Relaxed structures from a DFT study of S at the coincidence interface of Ir(111) with Si-terminated 3C-SiC(111)

They can include metastable forms and reference structures, such as a clean host or a free molecule. Learned potentials proposed many of the starting structures, and made any amorphous part.

A periodic cell (Ir107S), relaxed in r2SCAN:
108
Lattice="11.5349 0 0 0 11.5349 0 0 0 11.5349" pbc="T T T"
Ir 3.858 0.018 0
Ir 1.919 1.924 0
Ir 9.61 1.937 0
Ir 7.686 3.817 0
Ir 0.005 3.853 -0.001
Ir 1.918 5.745 -0.001
Ir 5.764 5.767 -0.001
Ir 9.608 5.767 -0.001
Ir 0.011 7.674 0
Ir 3.825 7.674 -0.001
Ir 1.918 9.615 -0.001
Ir 5.74 9.611 -0.001
Ir 9.632 9.61 0
Ir 1.918 0.003 1.921
Ir 5.738 0.035 1.948
Ir 9.633 0.033 1.946
Ir 3.84 1.925 1.923
Ir 7.685 1.936 1.923
Ir 11.531 1.925 1.924
Ir 1.919 3.846 1.93
Ir 5.762 3.842 1.922
Ir 9.608 3.842 1.922
Ir 3.841 5.769 1.924
Ir 7.686 5.768 1.922
Ir 11.53 5.77 1.925
Ir 1.918 7.693 1.923
Ir 5.755 7.676 1.93
Ir 9.616 7.676 1.931
Ir 3.84 9.61 1.918
Ir 7.686 9.61 1.944
Ir 11.531 9.611 1.917
Ir 7.686 0.018 3.828
Ir 1.918 1.928 3.848
Ir 5.762 1.926 3.845
Ir 9.609 1.924 3.844
Ir 3.84 3.846 3.845
Ir 11.53 3.844 3.844
Ir 1.918 5.77 3.846
Ir 5.76 5.769 3.844
Ir 9.612 5.769 3.845
Ir 3.839 7.692 3.845
Ir 11.533 7.692 3.846
Ir 1.918 9.611 3.839
Ir 5.768 9.611 3.844
Ir 9.603 9.611 3.844
Ir 7.686 3.853 3.853
Ir 7.686 7.673 3.859
Ir 0.008 11.533 3.856
Ir 3.83 11.533 3.856
Ir 5.763 0.002 5.767
Ir 9.608 0.002 5.767
Ir 3.837 1.927 5.767
Ir 7.686 1.923 5.768
Ir 11.534 1.928 5.767
Ir 1.918 3.849 5.767
Ir 5.755 3.847 5.767
Ir 9.617 3.847 5.766
Ir 7.686 5.745 5.766
Ir 3.84 5.77 5.767
Ir 11.532 5.77 5.766
Ir 1.918 7.689 5.766
Ir 5.762 7.693 5.767
Ir 9.61 7.693 5.767
Ir 3.846 9.61 5.767
Ir 7.685 9.616 5.766
Ir 11.525 9.611 5.767
Ir 1.918 11.529 5.767
Ir 7.686 0.018 7.706
Ir 1.918 1.927 7.686
Ir 5.763 1.925 7.689
Ir 9.61 1.926 7.689
Ir 3.84 3.844 7.689
Ir 11.53 3.846 7.689
Ir 7.686 3.853 7.68
Ir 1.919 5.77 7.688
Ir 5.76 5.77 7.689
Ir 9.611 5.769 7.689
Ir 3.839 7.692 7.688
Ir 7.685 7.673 7.673
Ir 11.533 7.691 7.687
Ir 1.919 9.61 7.694
Ir 5.768 9.61 7.689
Ir 9.604 9.609 7.689
Ir 0.007 11.533 7.678
Ir 3.83 11.533 7.678
Ir 1.918 0.002 9.612
Ir 5.737 0.034 9.586
Ir 9.633 0.034 9.588
Ir 3.84 1.925 9.61
Ir 7.685 1.936 9.612
Ir 11.531 1.926 9.61
Ir 1.919 3.847 9.603
Ir 5.762 3.843 9.611
Ir 9.608 3.842 9.611
Ir 3.841 5.769 9.609
Ir 7.686 5.767 9.612
Ir 11.53 5.769 9.609
Ir 1.918 7.693 9.611
Ir 5.755 7.677 9.603
Ir 9.616 7.676 9.603
Ir 3.84 9.61 9.616
Ir 7.686 9.61 9.589
Ir 11.531 9.61 9.616
Ir 11.514 0.018 11.533
Ir 5.764 1.935 11.534
Ir 3.833 3.853 11.533
Ir 7.685 7.664 11.533
S 7.686 10.918 11.531

A periodic cell (Ir108S), relaxed in r2SCAN:
109
Lattice="11.5349 0 0 0 11.5349 0 0 0 11.5349" pbc="T T T"
Ir 7.688 7.692 0
S 1.921 1.924 1.922
Ir 4.087 1.923 1.923
Ir 7.688 1.924 1.922
Ir 11.289 1.924 1.922
Ir 5.795 3.881 1.922
Ir 9.582 3.881 1.922
Ir 1.921 4.089 1.923
Ir 3.878 5.798 1.923
Ir 7.688 5.771 1.922
Ir 11.498 5.798 1.922
Ir 1.921 7.691 1.922
Ir 5.767 7.691 1.922
Ir 9.609 7.691 1.923
Ir 3.878 9.584 1.922
Ir 7.688 9.611 1.922
Ir 11.498 9.584 1.922
Ir 1.92 11.293 1.921
Ir 5.794 11.501 1.922
Ir 9.581 11.501 1.923
Ir 5.774 5.777 3.848
Ir 9.602 5.777 3.848
Ir 7.688 7.69 3.844
Ir 5.774 9.605 3.848
Ir 9.602 9.605 3.848
Ir 5.795 1.923 3.88
Ir 9.582 1.924 3.88
Ir 3.864 3.867 3.865
Ir 7.688 3.855 3.854
Ir 11.512 3.868 3.866
Ir 1.921 5.798 3.88
Ir 3.852 7.691 3.854
Ir 11.525 7.691 3.853
Ir 1.92 9.584 3.88
Ir 3.863 11.515 3.866
Ir 7.688 11.528 3.854
Ir 11.512 11.515 3.865
Ir 1.922 1.924 4.087
Ir 3.878 1.923 5.797
Ir 7.688 1.924 5.769
Ir 11.499 1.923 5.796
Ir 5.775 3.849 5.777
Ir 9.602 3.85 5.777
Ir 1.921 3.881 5.797
Ir 3.846 5.777 5.776
Ir 7.688 5.771 5.769
Ir 11.528 5.778 5.777
Ir 1.919 7.691 5.769
Ir 5.768 7.691 5.769
Ir 9.607 7.691 5.77
Ir 3.846 9.605 5.777
Ir 7.688 9.611 5.769
Ir 11.53 9.604 5.776
Ir 1.92 11.502 5.796
Ir 5.774 11.534 5.776
Ir 9.601 11.532 5.776
Ir 7.688 0.001 7.689
Ir 1.921 1.924 7.689
Ir 5.767 1.924 7.69
Ir 9.609 1.923 7.689
Ir 7.688 3.847 7.69
Ir 3.852 3.854 7.69
Ir 11.524 3.854 7.69
Ir 1.921 5.771 7.689
Ir 5.767 5.77 7.69
Ir 9.609 5.771 7.69
Ir 3.843 7.69 7.689
Ir 7.688 7.691 7.69
Ir 11.533 7.692 7.69
Ir 1.92 9.612 7.69
Ir 5.767 9.611 7.689
Ir 9.609 9.612 7.689
Ir 3.852 11.528 7.69
Ir 11.524 11.528 7.69
Ir 3.877 1.924 9.584
Ir 7.688 1.924 9.61
Ir 11.498 1.924 9.582
Ir 5.775 3.85 9.604
Ir 9.602 3.848 9.603
Ir 1.921 3.88 9.583
Ir 3.846 5.778 9.603
Ir 7.688 5.771 9.61
Ir 11.53 5.777 9.603
Ir 1.921 7.691 9.61
Ir 5.769 7.691 9.609
Ir 9.608 7.691 9.61
Ir 3.848 9.604 9.602
Ir 7.688 9.611 9.61
Ir 11.53 9.605 9.604
Ir 1.92 11.501 9.583
Ir 5.774 11.532 9.603
Ir 9.601 11.533 9.603
Ir 1.919 1.923 11.292
Ir 5.794 1.923 11.5
Ir 9.58 1.924 11.5
Ir 3.864 3.867 11.514
Ir 7.688 3.854 11.526
Ir 11.513 3.867 11.514
Ir 1.921 5.798 11.5
Ir 5.774 5.778 11.531
Ir 9.602 5.777 11.531
Ir 3.851 7.691 11.526
Ir 11.524 7.691 11.525
Ir 1.92 9.585 11.499
Ir 5.774 9.605 11.531
Ir 9.602 9.605 11.532
Ir 3.864 11.514 11.513
Ir 7.688 11.527 11.525
Ir 11.512 11.515 11.514

A periodic cell (Ir107S), relaxed in r2SCAN:
108
Lattice="11.5349 0 0 0 11.5349 0 0 0 11.5349" pbc="T T T"
Ir 1.934 5.755 0.002
S 8.018 11.206 0.334
Ir 1.919 0.004 1.918
Ir 5.736 0.023 1.931
Ir 9.63 0.036 1.939
Ir 0.002 1.925 1.925
Ir 3.843 1.924 1.919
Ir 7.666 1.952 1.929
Ir 1.917 3.845 1.925
Ir 5.765 3.846 1.919
Ir 9.609 3.846 1.92
Ir 3.844 5.772 1.925
Ir 7.686 5.77 1.918
Ir 11.528 5.773 1.921
Ir 1.916 7.697 1.92
Ir 5.765 7.688 1.924
Ir 9.614 7.681 1.925
Ir 0.007 9.611 1.924
Ir 3.843 9.615 1.92
Ir 7.653 9.595 1.939
Ir 7.675 0.014 3.841
Ir 1.919 1.927 3.844
Ir 5.759 1.931 3.847
Ir 9.614 1.924 3.847
Ir 3.84 3.85 3.841
Ir 11.532 3.847 3.843
Ir 1.918 5.77 3.843
Ir 5.762 5.77 3.844
Ir 9.61 5.772 3.84
Ir 3.841 7.691 3.843
Ir 11.533 7.692 3.844
Ir 1.917 9.615 3.839
Ir 5.764 9.61 3.847
Ir 0.015 0.001 3.861
Ir 3.833 0.002 3.852
Ir 7.688 3.856 3.853
Ir 7.688 7.674 3.86
Ir 9.613 9.611 3.854
Ir 5.763 0.003 5.765
Ir 9.607 0.004 5.765
Ir 3.839 1.931 5.765
Ir 7.687 1.925 5.766
Ir 11.533 1.927 5.765
Ir 1.918 3.849 5.764
Ir 5.758 3.85 5.765
Ir 9.615 3.846 5.762
Ir 3.84 5.771 5.765
Ir 7.691 5.755 5.781
Ir 11.532 5.77 5.764
Ir 1.919 7.692 5.764
Ir 5.762 7.691 5.765
Ir 9.609 7.697 5.762
Ir 3.844 9.609 5.762
Ir 7.685 9.617 5.765
Ir 11.528 9.615 5.762
Ir 1.934 11.533 5.78
Ir 0.007 0.002 7.679
Ir 3.835 0.002 7.68
Ir 7.681 0.009 7.711
Ir 1.919 1.931 7.685
Ir 5.764 1.925 7.689
Ir 9.609 1.924 7.689
Ir 3.843 3.846 7.688
Ir 11.53 3.849 7.686
Ir 7.688 3.854 7.681
Ir 1.919 5.771 7.685
Ir 5.758 5.77 7.685
Ir 9.615 5.773 7.689
Ir 3.841 7.694 7.686
Ir 7.687 7.683 7.679
Ir 11.533 7.69 7.687
Ir 1.917 9.609 7.689
Ir 5.765 9.615 7.689
Ir 9.61 9.614 7.689
Ir 1.919 0.003 9.609
Ir 5.755 0.012 9.601
Ir 9.619 0.022 9.581
Ir 0.002 1.931 9.604
Ir 3.843 1.925 9.609
Ir 7.676 1.932 9.603
Ir 5.763 3.847 9.609
Ir 9.609 3.846 9.611
Ir 1.92 3.85 9.604
Ir 3.84 5.769 9.604
Ir 7.686 5.77 9.609
Ir 11.533 5.77 9.608
Ir 1.919 7.692 9.608
Ir 5.759 7.689 9.604
Ir 9.614 7.688 9.61
Ir 0.001 9.61 9.61
Ir 3.843 9.615 9.61
Ir 7.667 9.607 9.583
Ir 3.866 0.009 11.527
Ir 11.53 0.015 11.519
Ir 1.919 1.926 11.532
Ir 5.758 1.931 11.522
Ir 9.62 1.954 11.513
Ir 7.681 3.823 11.527
Ir 0.007 3.856 11.533
Ir 3.836 3.854 11.533
Ir 5.764 5.77 11.531
Ir 9.607 5.77 11.531
Ir 0.014 7.675 11.534
Ir 3.833 7.683 11.533
Ir 7.674 7.694 11.519
Ir 1.92 9.616 11.531
Ir 5.737 9.607 11.512
Ir 9.628 9.595 11.499

A periodic cell (C36Ir71SSi36), relaxed in r2SCAN with the first 30 atoms held:
144
Lattice="8.1561 4.7089 0 -8.1561 4.7089 0 0 0 23.4848" pbc="T T T"
Si -2.705 1.571 20.454
Si -0.006 3.128 20.454
Si -2.704 4.687 20.454
Si 2.733 4.686 20.454
Si -5.423 6.28 20.454
Si 0.014 6.28 20.454
Si -2.725 7.837 20.454
Si 2.712 7.837 20.454
Si 0.015 9.395 20.454
C -1.805 3.129 20.968
C 3.632 3.129 20.968
C 0.914 7.838 20.968
C 0.914 1.559 21.086
C -4.524 4.698 21.055
C 0.914 4.698 21.055
C 6.351 4.698 21.055
C -1.805 6.268 21.086
C 3.632 6.268 21.086
Ir -0.452 0.756 23.014
Ir -4.537 3.143 23.014
Ir 0.901 3.143 23.014
Ir -5.864 5.487 23.014
Ir -3.17 5.465 23.014
Ir -0.427 5.487 23.014
Ir 2.267 5.465 23.014
Ir 5.011 5.487 23.014
Ir -1.818 7.852 23.014
Ir -1.805 3.129 23.057
Ir 3.632 3.129 23.057
Ir 0.914 7.838 23.057
Ir -3.171 2.334 1.739
Ir -0.436 2.342 1.743
Ir 2.263 2.335 1.74
Ir -7.253 4.711 1.741
Ir -4.523 4.696 1.681
Ir -1.811 4.71 1.739
Ir 0.911 4.698 1.679
Ir 3.626 4.711 1.742
Ir 6.348 4.697 1.679
Ir -0.453 7.043 1.74
Ir 2.281 7.049 1.741
Ir -3.152 7.053 1.741
Ir -1.807 1.559 3.93
Ir -5.884 3.919 3.926
Ir -3.176 3.917 3.928
Ir -0.445 3.921 3.932
Ir 2.263 3.914 3.929
Ir 4.984 3.915 3.943
Ir -4.524 6.266 3.929
Ir 0.913 6.273 3.943
Ir -0.454 8.627 3.93
Ir 0.913 1.562 3.966
Ir -1.809 6.267 3.961
Ir 3.63 6.27 3.96
Ir -4.516 3.133 6.149
Ir -1.786 7.838 6.15
Ir -0.453 0.785 6.152
Ir -1.812 3.136 6.176
Ir 0.923 3.131 6.163
Ir 3.643 3.135 6.169
Ir -5.883 5.475 6.154
Ir -3.169 5.492 6.156
Ir -0.45 5.471 6.16
Ir 2.268 5.483 6.154
Ir 4.997 5.48 6.155
Ir 0.915 7.827 6.169
Ir -7.212 4.669 8.346
Ir -0.423 2.319 8.361
Ir -3.192 2.359 8.359
Ir 2.31 2.355 8.369
Ir -4.534 4.717 8.386
Ir -1.798 4.7 8.38
Ir 0.927 4.689 8.387
Ir 3.65 4.705 8.366
Ir 6.356 4.681 8.365
Ir -3.161 7.044 8.384
Ir 2.267 7.04 8.371
Ir -0.451 7.052 8.377
S 0.312 1.611 10.43
Ir -1.965 1.553 10.627
Ir -5.812 3.826 10.589
Ir -0.38 3.864 10.65
Ir 5 3.863 10.601
Ir -3.145 3.973 10.608
Ir 2.33 4.003 10.59
Ir -4.593 6.262 10.584
Ir -1.818 6.281 10.581
Ir 0.823 6.281 10.611
Ir 3.595 6.263 10.55
Ir -0.368 8.733 10.618
Si -2.638 1.558 12.919
Si -5.461 3.196 12.9
Si -0.018 3.213 12.945
Si 5.402 3.195 12.894
Si -2.753 4.633 12.898
Si 2.691 4.634 12.9
Si -5.37 6.264 12.867
Si 0.087 6.267 12.904
Si -0.02 9.333 12.937
C 0.909 1.561 13.433
C -1.804 6.268 13.417
C 3.635 6.268 13.434
C -1.805 3.134 13.61
C 3.63 3.123 13.595
C -4.525 4.703 13.603
C 0.924 4.711 13.624
C 6.351 4.692 13.61
C 0.921 7.83 13.613
Si 0.915 1.56 15.39
Si -1.804 6.269 15.4
Si 3.632 6.269 15.405
Si -1.806 3.13 15.464
Si 3.631 3.127 15.451
Si -4.524 4.7 15.458
Si 0.92 4.703 15.475
Si 6.35 4.697 15.466
Si 0.918 7.836 15.466
C -0.891 1.561 16.056
C -3.621 3.122 16.058
C 1.819 3.12 16.057
C -6.341 4.705 16.057
C -0.904 4.707 16.058
C 4.531 4.703 16.056
C -3.608 6.271 16.053
C 1.832 6.272 16.067
C -0.899 7.828 16.057
Si -0.893 1.561 17.942
Si -3.62 3.123 17.944
Si 1.819 3.122 17.942
Si -6.34 4.704 17.942
Si -0.903 4.704 17.945
Si 4.533 4.703 17.943
Si -3.611 6.27 17.941
Si 1.828 6.271 17.949
Si -0.9 7.831 17.944
C -5.42 3.132 18.559
C 0.017 3.13 18.556
C -2.717 4.707 18.557
C 2.72 4.705 18.559
C -5.433 6.259 18.557
C 0.004 6.26 18.558
C 5.441 6.259 18.557
C -2.702 7.839 18.556
C 0.002 9.415 18.556

A periodic cell (C36Ir71SSi36), relaxed in r2SCAN with the first 30 atoms held:
144
Lattice="8.1561 4.7089 0 -8.1561 4.7089 0 0 0 23.4848" pbc="T T T"
Si -2.705 1.571 20.454
Si -0.006 3.128 20.454
Si -2.704 4.687 20.454
Si 2.733 4.686 20.454
Si -5.423 6.28 20.454
Si 0.014 6.28 20.454
Si -2.725 7.837 20.454
Si 2.712 7.837 20.454
Si 0.015 9.395 20.454
C -1.805 3.129 20.968
C 3.632 3.129 20.968
C 0.914 7.838 20.968
C 0.914 1.559 21.086
C -4.524 4.698 21.055
C 0.914 4.698 21.055
C 6.351 4.698 21.055
C -1.805 6.268 21.086
C 3.632 6.268 21.086
Ir -0.452 0.756 23.014
Ir -4.537 3.143 23.014
Ir 0.901 3.143 23.014
Ir -5.864 5.487 23.014
Ir -3.17 5.465 23.014
Ir -0.427 5.487 23.014
Ir 2.267 5.465 23.014
Ir 5.011 5.487 23.014
Ir -1.818 7.852 23.014
Ir -1.805 3.129 23.057
Ir 3.632 3.129 23.057
Ir 0.914 7.838 23.057
Ir -3.172 2.336 1.74
Ir -0.435 2.343 1.741
Ir 2.268 2.335 1.74
Ir -7.249 4.711 1.739
Ir -4.526 4.698 1.674
Ir -1.811 4.712 1.741
Ir 0.912 4.698 1.673
Ir 3.628 4.712 1.738
Ir 6.351 4.699 1.674
Ir -0.453 7.046 1.739
Ir -3.154 7.053 1.74
Ir 2.285 7.05 1.739
Ir -1.805 1.559 3.929
Ir -5.879 3.918 3.923
Ir -3.166 3.915 3.929
Ir -0.443 3.92 3.93
Ir 2.27 3.918 3.925
Ir 4.994 3.919 3.925
Ir -4.518 6.266 3.935
Ir 0.916 6.268 3.925
Ir -0.449 8.628 3.937
Ir 0.915 1.562 3.953
Ir -1.805 6.272 3.958
Ir 3.629 6.267 3.967
Ir -0.45 0.772 6.141
Ir -4.505 3.138 6.147
Ir 0.928 3.14 6.144
Ir -5.885 5.477 6.143
Ir -3.168 5.496 6.149
Ir -0.447 5.479 6.149
Ir 2.272 5.494 6.144
Ir -1.797 7.838 6.15
Ir -1.805 3.137 6.179
Ir 3.638 3.137 6.181
Ir 4.999 5.48 6.153
Ir 0.92 7.83 6.173
Ir -0.43 2.345 8.311
Ir -7.236 4.686 8.334
Ir 0.908 4.721 8.346
Ir -3.154 2.372 8.393
Ir 2.266 2.359 8.352
Ir -4.522 4.711 8.352
Ir -1.791 4.711 8.382
Ir 3.641 4.713 8.364
Ir 6.36 4.709 8.366
Ir -0.455 7.045 8.384
Ir 2.295 7.042 8.363
Ir -3.166 7.057 8.376
Ir 0.976 1.481 10.492
Ir -1.822 6.313 10.547
Ir -1.847 1.596 10.603
Ir -5.842 3.845 10.609
Ir 5.007 3.899 10.606
Ir -3.154 3.988 10.578
Ir 2.257 3.961 10.592
Ir 3.64 6.243 10.56
Ir -4.565 6.259 10.605
Ir 0.857 6.312 10.584
Ir -0.411 8.663 10.604
S -0.14 3.366 11.038
Si -2.635 1.556 12.884
Si -5.466 3.19 12.893
Si 5.404 3.2 12.882
Si -2.762 4.643 12.88
Si 2.684 4.631 12.879
Si -5.354 6.263 12.902
Si 0.077 6.274 12.877
Si -0.033 9.341 12.904
Si -0.002 3.141 13.162
C -1.809 6.27 13.41
C 3.631 6.267 13.422
C 0.929 1.528 13.517
C -1.815 3.133 13.62
C 3.63 3.129 13.594
C -4.525 4.693 13.607
C 0.913 4.705 13.623
C 6.348 4.699 13.604
C 0.914 7.832 13.6
Si 0.925 1.536 15.447
Si -1.806 6.268 15.393
Si 3.632 6.265 15.398
Si -1.82 3.128 15.478
Si 3.632 3.128 15.453
Si -4.524 4.694 15.463
Si 0.92 4.709 15.482
Si 6.349 4.697 15.46
Si 0.914 7.834 15.457
C -0.895 1.558 16.067
C -3.626 3.117 16.063
C 1.821 3.12 16.067
C -6.336 4.688 16.076
C -0.907 4.705 16.058
C 4.531 4.703 16.054
C -3.609 6.269 16.05
C 1.832 6.272 16.062
C -0.902 7.827 16.052
Si -3.622 3.12 17.949
Si -0.904 4.703 17.947
Si 4.533 4.701 17.942
Si -3.611 6.269 17.941
Si 1.828 6.269 17.949
Si -0.901 7.83 17.942
Si -0.896 1.558 17.95
Si 1.821 3.123 17.95
Si -6.337 4.695 17.955
C 0.016 3.129 18.558
C -2.718 4.705 18.556
C 2.721 4.706 18.559
C -5.432 6.257 18.558
C 0.004 6.259 18.556
C 5.439 6.257 18.559
C -2.702 7.838 18.554
C 2.737 7.835 18.564
C 0.001 9.412 18.558

A periodic cell (C36Ir71SSi36), relaxed in r2SCAN with the first 30 atoms held:
144
Lattice="8.1561 4.7089 0 -8.1561 4.7089 0 0 0 23.4848" pbc="T T T"
Si -2.705 1.571 20.454
Si -0.006 3.128 20.454
Si -2.704 4.687 20.454
Si 2.733 4.686 20.454
Si -5.423 6.28 20.454
Si 0.014 6.28 20.454
Si -2.725 7.837 20.454
Si 2.712 7.837 20.454
Si 0.015 9.395 20.454
C -1.805 3.129 20.968
C 3.632 3.129 20.968
C 0.914 7.838 20.968
C 0.914 1.559 21.086
C -4.524 4.698 21.055
C 0.914 4.698 21.055
C 6.351 4.698 21.055
C -1.805 6.268 21.086
C 3.632 6.268 21.086
Ir -0.452 0.756 23.014
Ir -4.537 3.143 23.014
Ir 0.901 3.143 23.014
Ir -5.864 5.487 23.014
Ir -3.17 5.465 23.014
Ir -0.427 5.487 23.014
Ir 2.267 5.465 23.014
Ir 5.011 5.487 23.014
Ir -1.818 7.852 23.014
Ir -1.805 3.129 23.057
Ir 3.632 3.129 23.057
Ir 0.914 7.838 23.057
Ir -3.171 2.333 1.739
Ir -0.435 2.338 1.737
Ir -7.247 4.706 1.741
Ir -4.526 4.691 1.674
Ir -1.81 4.705 1.745
Ir 0.913 4.692 1.674
Ir 3.625 4.706 1.742
Ir 6.349 4.701 1.688
Ir -3.152 7.043 1.739
Ir -0.454 7.037 1.738
Ir 2.271 2.33 1.751
Ir 2.279 7.045 1.755
Ir -1.803 1.549 3.939
Ir -5.884 3.912 3.944
Ir -3.166 3.907 3.932
Ir -0.443 3.909 3.93
Ir 2.276 3.906 3.947
Ir 4.996 3.904 3.929
Ir -4.525 6.258 3.93
Ir 0.917 6.256 3.929
Ir -0.447 8.611 3.931
Ir 0.907 1.554 3.961
Ir -1.805 6.256 3.962
Ir 3.641 6.262 3.963
Ir -0.454 5.452 6.147
Ir -1.79 7.814 6.145
Ir -0.458 0.769 6.157
Ir -4.489 3.127 6.165
Ir -1.801 3.138 6.209
Ir 0.9 3.131 6.163
Ir 3.628 3.12 6.18
Ir -5.881 5.476 6.153
Ir -3.157 5.468 6.153
Ir 2.271 5.494 6.152
Ir 4.998 5.466 6.162
Ir 0.923 7.834 6.178
Ir -4.557 4.686 8.349
Ir 0.954 4.693 8.346
Ir -3.159 2.33 8.367
Ir -0.444 2.32 8.369
Ir 2.263 2.345 8.374
Ir -7.232 4.699 8.379
Ir 3.637 4.69 8.374
Ir 6.353 4.677 8.368
Ir -3.18 7.029 8.363
Ir -0.417 7.028 8.354
Ir 2.275 7.046 8.371
S -1.82 5.331 9.186
Ir 0.906 1.547 10.568
Ir -1.859 1.556 10.578
Ir -5.867 3.852 10.603
Ir -3.177 3.928 10.573
Ir -0.404 3.856 10.575
Ir 2.309 3.944 10.599
Ir 5.019 3.854 10.593
Ir -4.596 6.265 10.609
Ir 0.888 6.263 10.596
Ir 3.633 6.256 10.573
Ir -0.427 8.654 10.609
Ir -1.802 6.194 11.231
Si -2.639 1.578 12.871
Si -5.469 3.21 12.887
Si -0.032 3.208 12.877
Si 5.397 3.229 12.929
Si -2.763 4.648 12.937
Si 2.682 4.647 12.878
Si -5.356 6.282 12.887
Si 0.096 6.288 12.93
Si -0.034 9.356 12.882
C 0.91 1.575 13.409
C 3.629 6.283 13.411
C -1.808 6.31 13.521
C -1.805 3.145 13.589
C 3.623 3.145 13.599
C -4.532 4.713 13.606
C 0.91 4.707 13.596
C 6.351 4.726 13.598
C 0.916 7.86 13.601
Si 0.911 1.571 15.393
Si -1.807 6.288 15.422
Si 3.631 6.279 15.391
Si -1.806 3.142 15.45
Si 3.629 3.14 15.456
Si -4.527 4.711 15.462
Si 0.911 4.708 15.457
Si 6.35 4.714 15.458
Si 0.912 7.852 15.458
C -0.891 1.575 16.05
C -3.621 3.13 16.049
C 4.53 4.716 16.05
C 1.826 6.28 16.049
C 1.814 3.13 16.051
C -6.345 4.717 16.053
C -0.907 4.716 16.055
C -3.613 6.283 16.059
C -0.901 7.847 16.061
Si -0.893 1.568 17.941
Si -3.62 3.129 17.939
Si 1.816 3.129 17.941
Si -6.342 4.711 17.942
Si -0.904 4.709 17.943
Si 4.533 4.71 17.94
Si -3.615 6.277 17.945
Si 1.825 6.276 17.939
Si -0.901 7.842 17.946
C 0.001 0.005 18.557
C -5.422 3.136 18.553
C 0.016 3.136 18.555
C -2.719 4.711 18.555
C 2.719 4.711 18.553
C -5.436 6.265 18.556
C 0.003 6.266 18.555
C 5.441 6.265 18.553
C -2.703 7.845 18.556

A periodic cell (C36Ir71SSi36), relaxed in r2SCAN with the first 30 atoms held:
144
Lattice="8.1561 4.7089 0 -8.1561 4.7089 0 0 0 23.4848" pbc="T T T"
Si -2.705 1.571 20.454
Si -0.006 3.128 20.454
Si -2.704 4.687 20.454
Si 2.733 4.686 20.454
Si -5.423 6.28 20.454
Si 0.014 6.28 20.454
Si -2.725 7.837 20.454
Si 2.712 7.837 20.454
Si 0.015 9.395 20.454
C -1.805 3.129 20.968
C 3.632 3.129 20.968
C 0.914 7.838 20.968
C 0.914 1.559 21.086
C -4.524 4.698 21.055
C 0.914 4.698 21.055
C 6.351 4.698 21.055
C -1.805 6.268 21.086
C 3.632 6.268 21.086
Ir -0.452 0.756 23.014
Ir -4.537 3.143 23.014
Ir 0.901 3.143 23.014
Ir -5.864 5.487 23.014
Ir -3.17 5.465 23.014
Ir -0.427 5.487 23.014
Ir 2.267 5.465 23.014
Ir 5.011 5.487 23.014
Ir -1.818 7.852 23.014
Ir -1.805 3.129 23.057
Ir 3.632 3.129 23.057
Ir 0.914 7.838 23.057
Ir -3.166 2.339 1.742
Ir -0.436 2.343 1.744
Ir 2.265 2.337 1.742
Ir -4.525 4.698 1.677
Ir -1.812 4.71 1.742
Ir 0.91 4.697 1.68
Ir 3.624 4.711 1.742
Ir 6.349 4.699 1.677
Ir -0.451 7.044 1.744
Ir 2.283 7.05 1.742
Ir -7.248 4.715 1.753
Ir -3.15 7.049 1.755
Ir -1.807 1.555 3.941
Ir -5.882 3.915 3.939
Ir -3.174 3.914 3.941
Ir -0.448 3.917 3.94
Ir 2.269 3.916 3.937
Ir 4.988 3.921 3.939
Ir -4.529 6.266 3.939
Ir 0.915 6.267 3.937
Ir -0.454 8.62 3.939
Ir 0.91 1.555 3.961
Ir -1.811 6.27 3.962
Ir 3.638 6.272 3.955
Ir 2.245 5.478 6.141
Ir -0.459 0.783 6.17
Ir -4.513 3.132 6.159
Ir -1.796 3.135 6.214
Ir 0.904 3.099 6.152
Ir 3.621 3.119 6.198
Ir -5.894 5.471 6.161
Ir -3.174 5.486 6.167
Ir -0.486 5.482 6.157
Ir 4.993 5.481 6.158
Ir -1.806 7.841 6.16
Ir 0.896 7.836 6.202
S 1.386 4.941 8.225
Ir -0.46 2.337 8.404
Ir 2.257 2.321 8.373
Ir -3.158 2.355 8.401
Ir -7.215 4.712 8.392
Ir -4.524 4.713 8.378
Ir -1.826 4.7 8.383
Ir 3.679 4.693 8.413
Ir 6.363 4.699 8.377
Ir -3.147 7.067 8.388
Ir -0.482 7.068 8.383
Ir 2.281 7.081 8.409
Ir -1.867 1.551 10.61
Ir 0.902 1.596 10.577
Ir -5.858 3.884 10.609
Ir -0.394 3.896 10.613
Ir 5.032 3.861 10.611
Ir -3.151 3.958 10.609
Ir -1.789 6.245 10.568
Ir 0.843 6.242 10.648
Ir -4.571 6.272 10.604
Ir 3.609 6.263 10.636
Ir -0.414 8.683 10.604
Ir 2.271 3.964 10.656
Si -2.632 1.552 12.89
Si -5.463 3.197 12.889
Si -0.023 3.183 12.886
Si 5.412 3.193 12.892
Si -2.75 4.635 12.888
Si 2.689 4.63 12.901
Si -5.351 6.264 12.886
Si 0.079 6.266 12.901
Si -0.03 9.339 12.889
C 0.918 1.553 13.419
C -1.805 6.267 13.423
C 3.636 6.266 13.415
C -1.8 3.127 13.583
C 3.635 3.128 13.593
C -4.521 4.697 13.602
C 0.912 4.694 13.601
C 6.355 4.695 13.603
C 0.916 7.833 13.591
Si 0.916 1.556 15.394
Si -1.802 3.127 15.445
Si -1.805 6.267 15.396
Si 3.635 6.267 15.396
Si 0.915 7.835 15.449
Si 3.633 3.127 15.45
Si -4.522 4.697 15.456
Si 0.913 4.695 15.458
Si 6.354 4.697 15.456
C -0.889 1.561 16.049
C -3.617 3.118 16.047
C -6.341 4.702 16.05
C 4.534 4.703 16.05
C 1.83 6.268 16.049
C 1.819 3.118 16.051
C -0.905 4.703 16.05
C -3.609 6.27 16.051
C -0.899 7.827 16.051
Si -0.892 1.56 17.939
Si -3.618 3.121 17.938
Si 1.819 3.121 17.94
Si -6.34 4.702 17.939
Si -0.903 4.702 17.94
Si 4.535 4.702 17.94
Si -3.611 6.269 17.94
Si 1.827 6.268 17.939
Si -0.899 7.83 17.94
C -5.42 3.129 18.553
C 0.017 3.129 18.554
C -2.717 4.705 18.553
C 2.721 4.705 18.554
C -5.433 6.258 18.554
C 0.005 6.258 18.553
C 5.442 6.258 18.553
C -2.701 7.838 18.553
C 0.002 9.414 18.553
